Relaxed structures from a DFT study of the aqueous equilibrium [AsO(OH)3] ⇌ [AsO2(OH)2]⁻ + H⁺

They can include metastable forms and fragments. Learned potentials proposed many of the starting structures.

A dissolved species (1 As, 3 H and 4 O atoms, singlet), relaxed in B3LYP-D4 in a continuum of water:
8
pbc="F F F"
As -0.32 -0.166 -0.148
O -0.185 1.509 -0.623
O -1.71 -0.943 -0.518
O 1.147 -0.685 -0.939
O -0.039 -0.256 1.578
H 1.287 -1.641 -0.81
H 0.801 0.176 1.822
H -0.982 2.005 -0.361

A dissolved species (1 As, 5 H and 5 O atoms, singlet), relaxed in B3LYP-D4 in a continuum of water:
11
pbc="F F F"
As 0.153 0.004 0.05
O -0.984 -0.202 1.394
O 1.076 -1.456 0.609
O -0.268 -0.72 -1.513
O -0.621 1.573 -0.488
O 1.665 0.883 0.268
H -1.631 0.526 1.38
H 0.472 -2.201 0.763
H 0.09 -1.624 -1.559
H -1.487 1.41 -0.897
H 1.533 1.807 -0.007

A dissolved species (1 As, 3 H and 4 O atoms, singlet), relaxed in B3LYP-D4 in a continuum of water:
8
pbc="F F F"
As -0.554 0.04 0.319
O -0.454 1.287 -0.905
O -1.952 0.144 1.148
O 0.832 0.226 1.372
O -0.399 -1.502 -0.491
H 0.413 1.28 -1.354
H 1.672 0.09 0.894
H 0.443 -1.565 -0.981

A dissolved species (1 As, 3 H and 4 O atoms, singlet), relaxed in B3LYP-D4 in a continuum of water:
8
pbc="F F F"
As -0.336 0.152 0.107
O -0.016 1.109 -1.315
O 0.133 -1.499 -0.241
O -1.875 0.373 0.614
O 0.951 0.647 1.178
H 0.876 0.937 -1.671
H -0.578 -1.956 -0.729
H 0.847 0.237 2.056

A dissolved species with 12 outer waters (1 As, 27 H and 16 O atoms, singlet), relaxed in B3LYP-D4 in a continuum of water:
44
pbc="F F F"
As -0.664 -0.492 2.02
O -0.309 0.803 0.93
O -2.048 -0.131 2.838
O 0.699 -0.695 3.074
O -0.85 -1.951 1.099
H 0.658 0.907 0.637
H 1.555 -0.716 2.543
H 0.059 -2.27 0.734
O 2.845 -0.701 1.508
H 3.746 -0.693 1.863
H 2.738 0.123 0.974
O 1.428 -2.674 0.128
H 1.331 -2.38 -0.812
H 2.051 -2.04 0.547
O 1.21 3.927 0.564
H 0.231 3.885 0.41
H 1.522 4.664 0.018
O 1.206 0.876 -2.546
H 1.662 1.162 -3.351
H 1.138 -0.113 -2.6
O -1.82 -1.511 -1.604
H -1.828 -0.532 -1.684
H -1.638 -1.665 -0.655
O 0.811 -1.793 -2.386
H -0.163 -1.778 -2.214
H 0.956 -2.394 -3.154
O -3.129 -2.171 4.33
H -3.682 -2.678 3.717
H -2.738 -1.454 3.775
O -1.501 3.729 0.12
H -1.94 3.291 0.887
H -1.545 3.062 -0.593
O -1.407 1.317 -1.544
H -0.561 1.301 -2.042
H -1.124 1.088 -0.632
O 2.033 1.403 0.001
H 1.862 2.367 0.164
H 1.852 1.253 -0.961
O 1.345 -3.447 -4.536
H 0.588 -3.553 -5.135
H 1.555 -4.351 -4.252
O -2.832 2.481 2.255
H -2.755 2.977 3.084
H -2.545 1.564 2.48

A dissolved species with 12 outer waters (1 As, 27 H and 16 O atoms, singlet), relaxed in B3LYP-D4 in a continuum of water:
44
pbc="F F F"
As -1.343 1.699 -0.018
O -0.525 2.151 -1.473
O -2.94 2.115 -0.115
O -0.601 2.458 1.348
O -1.077 0.007 0.25
H 0.478 1.94 -1.409
H 0.363 2.144 1.452
H -0.862 -0.535 -0.599
O 2.528 -2.543 0.232
H 1.63 -2.973 0.242
H 3.172 -3.266 0.281
O -2.196 -0.501 -3.682
H -1.749 0.067 -4.329
H -2.848 0.092 -3.228
O -0.048 -3.401 0.242
H -0.36 -2.918 1.039
H -0.357 -2.85 -0.507
O 1.985 -0.905 2.443
H 2.288 -1.473 1.7
H 1.047 -1.171 2.569
O -0.529 -1.448 -1.776
H 0.413 -1.277 -2.015
H -1.093 -1.127 -2.529
O -4.024 1.099 -2.421
H -3.648 1.473 -1.584
H -4.785 0.571 -2.137
O 3.542 3.299 2.927
H 4.466 3.002 2.932
H 3.304 3.366 3.866
O 1.99 1.622 -1.224
H 2.124 0.687 -1.507
H 2.059 1.61 -0.238
O -0.706 -1.657 2.359
H -0.98 -0.961 1.719
H -1.41 -1.711 3.023
O 1.865 1.632 1.521
H 1.931 0.708 1.887
H 2.48 2.196 2.048
O 2.179 -1.016 -1.99
H 2.726 -1.289 -2.742
H 2.436 -1.602 -1.233
O -4.591 0.301 1.167
H -3.985 0.942 0.725
H -4.353 -0.556 0.783

A dissolved species with 12 outer waters (1 As, 29 H and 17 O atoms, singlet), relaxed in B3LYP-D4 in a continuum of water:
47
pbc="F F F"
As -0.635 1.038 1.188
O -1.566 1.673 2.538
O 0.295 -0.013 2.339
O -1.35 -0.315 0.284
O -1.44 2.185 -0.025
O 0.91 1.726 0.731
H -2.436 2.065 2.241
H -0.299 -0.612 2.857
H -1.144 -1.228 0.645
H -2.385 1.988 -0.122
H 0.97 1.855 -0.258
O -0.991 -2.847 1.007
H -0.132 -3.144 0.603
H -1.683 -3.381 0.589
O 1.395 -3.404 -0.093
H 1.484 -2.974 -0.989
H 1.74 -4.305 -0.182
O 1.232 1.843 -1.95
H 0.585 1.148 -2.215
H 0.76 2.696 -2.083
O 3.242 -0.038 -1.114
H 2.659 0.721 -1.314
H 2.967 -0.364 -0.217
O -4.153 0.049 0.35
H -3.194 -0.148 0.269
H -4.473 0.117 -0.563
O 1.671 -1.993 -2.37
H 0.842 -1.469 -2.449
H 2.319 -1.336 -2.025
O -0.396 4.065 -1.727
H -0.852 3.457 -1.096
H -1.043 4.232 -2.429
O -0.516 -0.275 -2.353
H -1.262 -0.259 -2.971
H -0.909 -0.299 -1.45
O 2.516 -1.204 1.251
H 1.717 -0.781 1.648
H 2.187 -2.05 0.879
O -4.081 2.354 1.859
H -4.213 1.573 1.266
H -4.217 3.13 1.294
O 5.909 0.648 -1.202
H 6.26 0.22 -1.997
H 4.954 0.399 -1.184
O -1.27 -1.905 3.568
H -0.787 -2.413 4.237
H -1.187 -2.426 2.737

A dissolved species with 12 outer waters (1 As, 29 H and 17 O atoms, singlet), relaxed in B3LYP-D4 in a continuum of water:
47
pbc="F F F"
As 0.348 0.545 0.701
O -0.815 0.253 1.993
O 1.347 -0.859 1.276
O 0.049 -0.187 -0.892
O -0.651 1.989 0.175
O 1.789 1.511 0.963
H -1.761 0.492 1.74
H 0.812 -1.697 1.319
H 0.463 -1.1 -1.017
H -0.286 2.433 -0.625
H 1.665 2.476 0.742
O -2.176 -3.277 -0.25
H -2.428 -2.372 -0.552
H -2.98 -3.642 0.148
O 1.775 4.125 0.298
H 1.29 4.055 -0.556
H 1.21 4.672 0.865
O 1.405 1.124 -2.959
H 1.069 0.794 -3.806
H 0.919 0.614 -2.274
O 3.967 -1.111 0.676
H 4.347 -1.697 1.347
H 3.01 -1.02 0.925
O 0.401 3.427 -1.972
H 0.778 2.669 -2.489
H -0.215 3.887 -2.561
O -0.076 -3.162 1.561
H -0.474 -2.872 2.411
H -0.83 -3.197 0.927
O 3.709 -2.233 -1.786
H 4.187 -3.075 -1.814
H 3.891 -1.859 -0.885
O 1.022 -2.546 -1.526
H 2.001 -2.476 -1.675
H 0.646 -2.748 -2.396
O -3.364 0.598 1.334
H -3.27 0.204 0.437
H -3.418 1.569 1.186
O -2.869 3.316 1.014
H -3.23 3.759 0.231
H -2.017 2.915 0.711
O -2.667 -0.67 -1.043
H -3.052 -0.504 -1.916
H -1.719 -0.407 -1.109
O -0.974 -1.808 3.828
H -0.92 -1.029 3.228
H -1.911 -1.876 4.066

A dissolved species (1 As, 2 H and 4 O atoms, charge -1, singlet), relaxed in B3LYP-D4 in a continuum of water:
7
pbc="F F F"
As -0.023 0.537 -0.062
O 0.331 -0.704 -1.297
O -0.277 -0.437 1.415
O -1.443 1.236 -0.554
O 1.331 1.439 0.256
H 1.185 -1.129 -1.103
H -1.105 -0.942 1.344

A dissolved species (1 As, 2 H and 4 O atoms, charge -1, singlet), relaxed in B3LYP-D4 in a continuum of water:
7
pbc="F F F"
As -0.287 0.259 -0.404
O -0.314 0.744 1.315
O -0.057 -1.51 -0.314
O -1.835 0.474 -0.947
O 1.019 0.953 -1.159
H 0.594 0.793 1.66
H 0.881 -1.713 -0.151

A dissolved species with 12 outer waters (1 As, 26 H and 16 O atoms, charge -1, singlet), relaxed in B3LYP-D4 in a continuum of water:
43
pbc="F F F"
As 0.03 0.804 -0.344
O 0.797 1.219 1.176
O -0.25 -0.925 -0.232
O -1.47 1.527 -0.389
O 1.061 1.134 -1.63
H 1.776 1.397 1.069
H 0.623 -1.444 -0.172
O 3.431 -0.181 -1.198
H 2.587 0.273 -1.448
H 3.734 0.353 -0.439
O 2.601 3.333 -1.259
H 3.22 3.378 -2.003
H 2 2.569 -1.467
O -3.811 -2.431 0.212
H -3.801 -3.399 0.261
H -3.293 -2.211 -0.606
O 2.003 -2.223 -0.023
H 2.145 -2.153 0.954
H 2.616 -1.558 -0.425
O -2.266 -1.774 -1.941
H -1.481 -1.558 -1.39
H -2.511 -0.896 -2.321
O -0.277 -1.308 3.607
H -0.465 -1.729 4.459
H -1.142 -1.314 3.119
O 2.213 -1.924 2.683
H 2.482 -2.73 3.148
H 1.294 -1.737 3.001
O -2.641 0.854 -2.784
H -1.849 0.954 -3.36
H -2.301 1.149 -1.902
O -0.148 1.084 -4.056
H 0.32 1.121 -3.18
H 0.011 1.949 -4.462
O 3.4 1.822 0.852
H 3.838 2.271 1.591
H 3.271 2.506 0.146
O -2.713 -1.168 2.438
H -2.841 -0.211 2.229
H -3.045 -1.651 1.645
O -2.93 1.512 1.848
H -3.825 1.773 1.584
H -2.392 1.54 1.009

A dissolved species with 12 outer waters (1 As, 26 H and 16 O atoms, charge -1, singlet), relaxed in B3LYP-D4 in a continuum of water:
43
pbc="F F F"
As 0.017 -0.224 -0.16
O -0.204 -0.326 1.579
O -0.061 -1.898 -0.645
O -1.283 0.548 -0.874
O 1.531 0.43 -0.477
H 0.069 0.529 2.043
H 0.702 -2.439 -0.232
O -0.702 1.221 -3.493
H -0.967 0.943 -2.583
H 0.281 1.167 -3.462
O -1.263 3.884 -3.281
H -0.483 4.382 -3.566
H -1.034 2.931 -3.445
O 0.493 1.937 2.749
H 1.238 1.833 3.361
H 0.86 2.431 1.966
O -3.717 -0.426 -0.218
H -3.972 -0.021 0.624
H -2.831 -0.03 -0.435
O -2.587 -2.953 0.111
H -3.102 -2.117 0.019
H -1.706 -2.703 -0.238
O 1.89 -3.245 0.424
H 2.511 -2.514 0.659
H 1.531 -3.591 1.278
O 0.673 -4.229 2.68
H -0.128 -3.643 2.725
H 1.141 -4.082 3.516
O -1.254 3.293 -0.53
H -1.309 2.311 -0.618
H -1.267 3.613 -1.46
O 2.051 1.019 -3.062
H 1.895 0.81 -2.103
H 2.473 1.891 -3.063
O -1.489 -2.564 2.645
H -1.978 -2.81 1.824
H -1.043 -1.73 2.383
O 3.456 -0.994 0.786
H 2.774 -0.416 0.35
H 3.51 -0.674 1.699
O 1.333 3.045 0.42
H 0.439 3.262 0.058
H 1.511 2.148 0.049

A dissolved species with 12 outer waters (1 As, 26 H and 16 O atoms, charge -1, singlet), relaxed in B3LYP-D4 in a continuum of water:
43
pbc="F F F"
As -0.114 0.604 -0.994
O -0.154 -0.172 0.582
O 0.159 -0.711 -2.126
O -1.639 1.2 -1.295
O 1.163 1.692 -1.038
H 0.745 -0.172 1.032
H 1.009 -1.217 -1.887
O -1.796 -2.682 -1.516
H -2.565 -2.073 -1.435
H -1.072 -2.076 -1.782
O -0.968 3.086 2.6
H -1.673 2.673 2.036
H -1.205 4.024 2.652
O 3.482 0.343 -0.636
H 2.698 0.915 -0.851
H 4.272 0.851 -0.87
O 1.567 2.648 1.564
H 1.411 2.398 0.623
H 0.667 2.824 1.925
O 2.328 -2.017 -1.445
H 2.1 -2.416 -0.568
H 2.903 -1.251 -1.219
O 1.976 2.376 -3.555
H 1.924 3.342 -3.6
H 1.657 2.15 -2.646
O -1.025 -3.522 0.977
H -1.483 -2.899 1.567
H -1.316 -3.239 0.071
O -2.876 1.866 1.07
H -2.436 1.695 0.2
H -2.922 0.975 1.47
O 2.203 -0.027 1.82
H 2.827 -0.014 1.06
H 2.033 0.935 1.968
O 1.676 -2.97 1.069
H 0.702 -3.146 1.068
H 1.781 -2.14 1.564
O -2.498 -0.935 1.781
H -1.645 -0.696 1.35
H -3.052 -1.25 1.051
O -3.65 -0.614 -1.481
H -2.929 0.064 -1.397
H -4.265 -0.419 -0.758
